Relaxed structures: Pnma Fe3C(010) on Fd-3m HfMo2(111)

2 cells of Fe3C(010) on 2 of HfMo2(111), with [100] along [10-1]; the film is strained by +3.1% and +1.7% in the plane and −2.6% along its normal. The learned potential PET-MAD placed the film on the substrate, for up to three pairs of terminations. DFT then relaxed up to 6 Å on each side of the interface, with the rest of the substrate held and the rest of the film rigid, and the same atoms of each slab alone.

The interface (16 C, 48 Fe, 12 Hf and 24 Mo atoms), relaxed in r2SCAN+rVV10:
100
Lattice="5.3282 0 0 0 9.2288 0 0 0 38.4" pbc="T T F"
Hf 2.669 1.548 7.045
Hf 0.005 6.162 7.045
Mo 0.009 0.002 7.461
Mo 2.673 4.616 7.461
Hf 0.009 3.083 7.977
Hf 2.673 7.697 7.977
Mo 1.337 0.77 9.577
Mo 4.001 0.77 9.581
Mo 2.668 3.074 9.579
Mo 1.337 5.385 9.581
Mo 4.001 5.384 9.577
Mo 0.004 7.688 9.579
Hf 0.003 3.079 11.206
Hf 2.667 7.694 11.206
Mo 2.664 1.537 11.729
Mo 0 6.151 11.729
Hf 0 0 12.272
Hf 2.664 4.614 12.272
Mo 2.668 0.006 13.911
Mo 1.341 2.309 13.904
Mo 4.001 2.304 13.908
Mo 0.007 4.613 13.922
Mo 1.332 6.916 13.896
Mo 4.006 6.915 13.891
Hf 2.676 4.591 15.53
Hf 5.327 9.213 15.512
Mo 2.669 7.72 16.028
Mo 0.025 3.108 16.073
Hf 2.657 1.541 16.648
Hf 0 6.147 16.643
Mo 5.278 1.42 18.038
Mo 2.637 6.163 18.054
Mo 4.036 8.364 18.302
Mo 1.34 8.525 18.299
Mo 1.426 3.847 18.354
Mo 4.034 3.828 18.372
Fe 0.527 6.226 19.619
Fe 3.181 1.417 19.655
Fe 0.759 1.885 20.157
Fe 3.461 5.887 20.197
Fe 2.453 8.104 20.684
Fe 5.136 8.812 20.663
Fe 2.46 3.558 20.779
Fe 5.111 4.156 20.787
Fe 4.439 1.889 21.911
Fe 1.765 5.799 21.911
C 3.619 0.059 21.977
Fe 1.893 1.113 22.018
C 0.906 2.906 22.032
C 3.571 4.804 22.039
C 0.965 7.648 22.001
Fe 4.571 6.604 22.058
Fe 2.561 3.427 23.173
Fe 5.23 4.272 23.178
Fe 2.575 8.043 23.168
Fe 5.236 8.892 23.16
Fe 3.375 1.119 23.966
Fe 0.676 1.967 23.951
Fe 3.337 5.731 23.958
Fe 0.721 6.586 23.976
C 4.966 0.679 25.172
C 2.302 2.41 25.172
Fe 4.095 3.451 25.172
Fe 1.431 4.253 25.172
C 4.966 5.294 25.172
C 2.302 7.025 25.172
Fe 4.095 8.065 25.172
Fe 1.431 8.868 25.172
Fe 3.366 1.141 26.37
Fe 0.702 1.948 26.37
Fe 3.366 5.756 26.37
Fe 0.702 6.563 26.37
Fe 2.568 3.448 27.149
Fe 5.233 4.256 27.149
Fe 2.568 8.063 27.149
Fe 5.233 8.87 27.149
C 3.632 0.103 28.347
Fe 1.839 1.144 28.347
Fe 4.503 1.946 28.347
C 0.968 2.986 28.347
C 3.632 4.718 28.347
Fe 1.839 5.758 28.347
Fe 4.503 6.561 28.347
C 0.968 7.601 28.347
Fe 2.568 3.448 29.544
Fe 5.233 4.256 29.544
Fe 2.568 8.063 29.544
Fe 5.233 8.87 29.544
Fe 3.366 1.141 30.323
Fe 0.702 1.948 30.323
Fe 3.366 5.756 30.323
Fe 0.702 6.563 30.323
C 4.966 0.679 31.521
C 2.302 2.41 31.521
Fe 4.095 3.451 31.521
Fe 1.431 4.253 31.521
C 4.966 5.294 31.521
C 2.302 7.025 31.521
Fe 4.095 8.065 31.521
Fe 1.431 8.868 31.521

The strained slab of Pnma Fe3C(010) alone (16 C and 48 Fe atoms), relaxed in r2SCAN+rVV10:
64
Lattice="5.3282 0 0 0 9.2288 0 0 0 25.6" pbc="T T F"
Fe 3.366 1.044 7.027
Fe 0.7 1.977 7.027
Fe 3.366 5.659 7.027
Fe 0.7 6.591 7.027
Fe 2.624 3.427 7.811
Fe 5.288 4.209 7.811
Fe 2.624 8.041 7.811
Fe 5.288 8.823 7.811
Fe 1.881 1.128 8.942
Fe 4.545 1.894 8.943
Fe 1.881 5.742 8.942
Fe 4.545 6.508 8.943
C 3.652 0.112 9.039
C 0.988 2.909 9.039
C 3.652 4.726 9.039
C 0.988 7.524 9.039
Fe 2.595 3.397 10.2
Fe 5.259 4.239 10.2
Fe 2.595 8.011 10.2
Fe 5.259 8.853 10.2
Fe 3.392 1.086 10.976
Fe 0.728 1.935 10.976
Fe 3.392 5.701 10.976
Fe 0.728 6.549 10.976
C 4.997 0.645 12.201
C 2.333 2.376 12.201
Fe 4.127 3.417 12.201
Fe 1.462 4.219 12.201
C 4.997 5.259 12.201
C 2.333 6.991 12.201
Fe 4.127 8.031 12.201
Fe 1.462 8.834 12.201
Fe 3.397 1.107 13.399
Fe 0.733 1.914 13.399
Fe 3.397 5.721 13.399
Fe 0.733 6.529 13.399
Fe 2.6 3.414 14.178
Fe 5.264 4.221 14.178
Fe 2.6 8.028 14.178
Fe 5.264 8.836 14.178
C 3.664 0.069 15.375
Fe 1.87 1.109 15.375
Fe 4.535 1.912 15.375
C 0.999 2.952 15.375
C 3.664 4.683 15.375
Fe 1.87 5.724 15.375
Fe 4.535 6.526 15.375
C 0.999 7.567 15.375
Fe 2.6 3.414 16.573
Fe 5.264 4.221 16.573
Fe 2.6 8.028 16.573
Fe 5.264 8.836 16.573
Fe 3.397 1.107 17.352
Fe 0.733 1.914 17.352
Fe 3.397 5.721 17.352
Fe 0.733 6.529 17.352
C 4.997 0.645 18.549
C 2.333 2.376 18.549
Fe 4.127 3.417 18.549
Fe 1.462 4.219 18.549
C 4.997 5.259 18.549
C 2.333 6.991 18.549
Fe 4.127 8.031 18.549
Fe 1.462 8.834 18.549

The interface (16 C, 48 Fe, 12 Hf and 24 Mo atoms), relaxed in r2SCAN+rVV10:
100
Lattice="5.3282 0 0 0 9.2288 0 0 0 38.4" pbc="T T F"
Hf 2.669 1.548 7.013
Hf 0.005 6.162 7.013
Mo 0.009 0.002 7.428
Mo 2.673 4.616 7.428
Hf 0.009 3.083 7.945
Hf 2.673 7.697 7.945
Mo 1.337 0.77 9.545
Mo 4.001 0.77 9.549
Mo 2.668 3.074 9.547
Mo 1.337 5.385 9.549
Mo 4.001 5.384 9.545
Mo 0.004 7.688 9.547
Hf 0.003 3.079 11.174
Hf 2.667 7.694 11.174
Mo 2.664 1.537 11.697
Mo 0 6.151 11.697
Hf 0 0 12.239
Hf 2.664 4.614 12.239
Mo 2.655 0.008 13.893
Mo 1.33 2.311 13.858
Mo 3.986 2.315 13.865
Mo 5.323 4.625 13.886
Mo 1.322 6.92 13.869
Mo 3.994 6.925 13.865
Hf 2.651 4.614 15.506
Hf 5.312 9.225 15.494
Mo 5.319 3.123 16.022
Mo 2.644 7.761 16.025
Hf 2.639 1.582 16.608
Hf 5.302 6.163 16.61
Mo 5.254 1.533 17.977
Mo 2.572 6.155 17.958
Mo 1.4 3.738 18.317
Mo 4.05 4.003 18.325
Mo 1.247 8.415 18.363
Mo 3.949 8.577 18.365
Fe 3.41 1.845 19.744
Fe 0.767 5.898 19.734
C 5.226 2.888 19.816
C 2.556 4.837 19.84
C 2.572 0.085 19.92
C 5.242 7.642 19.924
Fe 0.944 1.187 20.134
Fe 3.605 6.541 20.09
Fe 1.553 3.461 21.002
Fe 4.221 4.261 21.002
Fe 1.563 8.053 21.066
Fe 4.225 8.899 21.071
Fe 4.91 2.019 21.87
Fe 2.268 5.712 21.866
Fe 5.088 6.556 21.946
Fe 2.43 1.163 21.957
Fe 3.056 3.496 23.036
Fe 0.394 4.232 23.037
C 3.998 0.642 23.118
C 1.316 2.456 23.076
C 3.98 5.272 23.075
C 1.332 7.08 23.108
Fe 3.093 8.072 23.063
Fe 0.431 8.883 23.058
Fe 2.343 1.133 24.312
Fe 5.038 1.974 24.279
Fe 2.371 5.753 24.278
Fe 5.009 6.594 24.308
Fe 1.564 3.46 25.072
Fe 4.228 4.267 25.072
Fe 1.564 8.074 25.072
Fe 4.228 8.882 25.072
C 2.628 0.115 26.269
Fe 0.835 1.155 26.269
Fe 3.499 1.958 26.269
C 5.292 2.998 26.269
C 2.628 4.729 26.269
Fe 0.835 5.769 26.269
Fe 3.499 6.572 26.269
C 5.292 7.612 26.269
Fe 1.564 3.46 27.467
Fe 4.228 4.267 27.467
Fe 1.564 8.074 27.467
Fe 4.228 8.882 27.467
Fe 2.362 1.153 28.246
Fe 5.026 1.96 28.246
Fe 2.362 5.767 28.246
Fe 5.026 6.574 28.246
C 3.962 0.691 29.444
C 1.298 2.422 29.444
Fe 3.091 3.462 29.444
Fe 0.427 4.265 29.444
C 3.962 5.305 29.444
C 1.298 7.036 29.444
Fe 3.091 8.077 29.444
Fe 0.427 8.879 29.444
Fe 2.362 1.153 30.641
Fe 5.026 1.96 30.641
Fe 2.362 5.767 30.641
Fe 5.026 6.574 30.641
Fe 1.564 3.46 31.42
Fe 4.228 4.267 31.42
Fe 1.564 8.074 31.42
Fe 4.228 8.882 31.42

The strained slab of Pnma Fe3C(010) alone (16 C and 48 Fe atoms), relaxed in r2SCAN+rVV10:
64
Lattice="5.3282 0 0 0 9.2288 0 0 0 25.6" pbc="T T F"
Fe 0.808 1.134 7.103
Fe 3.471 1.99 7.103
Fe 0.808 5.748 7.103
Fe 3.471 6.605 7.103
C 2.558 0.288 7.259
C 5.221 2.836 7.26
C 2.558 4.902 7.259
C 5.221 7.45 7.26
Fe 1.534 3.464 8.046
Fe 4.199 4.275 8.045
Fe 1.534 8.079 8.046
Fe 4.199 8.889 8.045
Fe 2.384 1.197 9.075
Fe 5.048 1.927 9.075
Fe 2.384 5.811 9.075
Fe 5.048 6.542 9.075
Fe 3.074 3.495 10.131
Fe 0.409 4.244 10.131
Fe 3.074 8.109 10.131
Fe 0.409 8.858 10.131
C 3.971 0.661 10.262
C 1.307 2.463 10.261
C 3.971 5.275 10.262
C 1.307 7.078 10.261
Fe 2.341 1.134 11.451
Fe 5.005 1.99 11.451
Fe 2.341 5.748 11.451
Fe 5.005 6.604 11.451
Fe 1.544 3.465 12.201
Fe 4.208 4.273 12.201
Fe 1.544 8.08 12.201
Fe 4.208 8.887 12.201
C 2.607 0.12 13.399
Fe 0.814 1.16 13.399
Fe 3.479 1.963 13.399
C 5.272 3.003 13.399
C 2.607 4.734 13.399
Fe 0.814 5.775 13.399
Fe 3.479 6.577 13.399
C 5.272 7.618 13.399
Fe 1.544 3.465 14.597
Fe 4.208 4.273 14.597
Fe 1.544 8.08 14.597
Fe 4.208 8.887 14.597
Fe 2.341 1.158 15.375
Fe 5.005 1.965 15.375
Fe 2.341 5.772 15.375
Fe 5.005 6.58 15.375
C 3.942 0.696 16.573
C 1.277 2.427 16.573
Fe 3.071 3.468 16.573
Fe 0.406 4.27 16.573
C 3.942 5.311 16.573
C 1.277 7.042 16.573
Fe 3.071 8.082 16.573
Fe 0.406 8.885 16.573
Fe 2.341 1.158 17.771
Fe 5.005 1.965 17.771
Fe 2.341 5.772 17.771
Fe 5.005 6.58 17.771
Fe 1.544 3.465 18.549
Fe 4.208 4.273 18.549
Fe 1.544 8.08 18.549
Fe 4.208 8.887 18.549

The interface (16 C, 48 Fe, 12 Hf and 24 Mo atoms), relaxed in r2SCAN+rVV10:
100
Lattice="5.3282 0 0 0 9.2288 0 0 0 38.4" pbc="T T F"
Mo 1.289 0.737 7.152
Mo 4.044 0.738 7.152
Mo 2.661 3.127 7.161
Mo 1.38 5.352 7.152
Mo 3.953 5.351 7.152
Mo 5.325 7.741 7.161
Hf 0 3.077 8.626
Hf 2.664 7.692 8.626
Mo 2.664 1.537 9.207
Mo 0 6.152 9.207
Hf 5.326 0 9.745
Hf 2.662 4.615 9.745
Mo 1.331 2.306 11.345
Mo 3.998 2.306 11.345
Mo 5.327 4.61 11.344
Mo 1.334 6.921 11.345
Mo 3.996 6.92 11.345
Mo 2.663 9.224 11.344
Hf 0 0 12.963
Hf 2.664 4.614 12.963
Mo 0.008 3.08 13.521
Mo 2.674 7.689 13.518
Hf 2.674 1.544 14.06
Hf 0.01 6.153 14.068
Mo 0.022 1.546 15.671
Mo 1.351 3.853 15.703
Mo 4.016 3.853 15.694
Mo 2.686 6.155 15.693
Mo 1.359 8.465 15.682
Mo 4.02 8.462 15.681
Hf 2.704 1.558 17.305
Hf 0.028 6.166 17.333
Mo 0.053 0.003 17.842
Mo 2.69 4.609 17.879
Hf 0.012 3.066 18.323
Hf 2.69 7.729 18.305
Fe 4.029 0.675 19.799
Fe 1.437 0.963 19.796
Fe 1.373 5.584 19.832
Fe 4.071 5.372 19.854
Fe 0.149 7.844 20.138
Fe 2.873 3.038 20.16
Fe 0.406 3.493 20.81
Fe 3.011 7.513 20.817
Fe 2.636 0.592 21.829
Fe 5.297 1.184 21.759
C 1.612 2.291 21.814
C 4.23 4.16 21.821
C 1.548 6.811 21.828
C 4.275 8.709 21.764
Fe 2.494 5.11 21.898
Fe 5.145 5.895 21.934
Fe 0.61 8.206 22.847
Fe 3.266 2.802 22.866
Fe 0.651 3.609 23.112
Fe 3.319 7.402 23.11
Fe 4.128 0.501 23.807
Fe 1.435 1.289 23.811
Fe 4.02 5.033 23.857
Fe 1.374 5.962 23.857
C 0.356 0.024 25.04
C 3.02 1.755 25.04
Fe 4.813 2.795 25.04
Fe 2.149 3.598 25.04
C 0.356 4.638 25.04
C 3.02 6.369 25.04
Fe 4.813 7.41 25.04
Fe 2.149 8.212 25.04
Fe 4.084 0.486 26.238
Fe 1.42 1.293 26.238
Fe 4.084 5.1 26.238
Fe 1.42 5.907 26.238
Fe 3.287 2.793 27.016
Fe 0.622 3.6 27.016
Fe 3.287 7.407 27.016
Fe 0.622 8.215 27.016
Fe 2.557 0.488 28.214
Fe 5.221 1.291 28.214
C 1.686 2.331 28.214
C 4.35 4.062 28.214
Fe 2.557 5.103 28.214
Fe 5.221 5.905 28.214
C 1.686 6.945 28.214
C 4.35 8.677 28.214
Fe 3.287 2.793 29.412
Fe 0.622 3.6 29.412
Fe 3.287 7.407 29.412
Fe 0.622 8.215 29.412
Fe 4.084 0.486 30.19
Fe 1.42 1.293 30.19
Fe 4.084 5.1 30.19
Fe 1.42 5.907 30.19
C 0.356 0.024 31.388
C 3.02 1.755 31.388
Fe 4.813 2.795 31.388
Fe 2.149 3.598 31.388
C 0.356 4.638 31.388
C 3.02 6.369 31.388
Fe 4.813 7.41 31.388
Fe 2.149 8.212 31.388
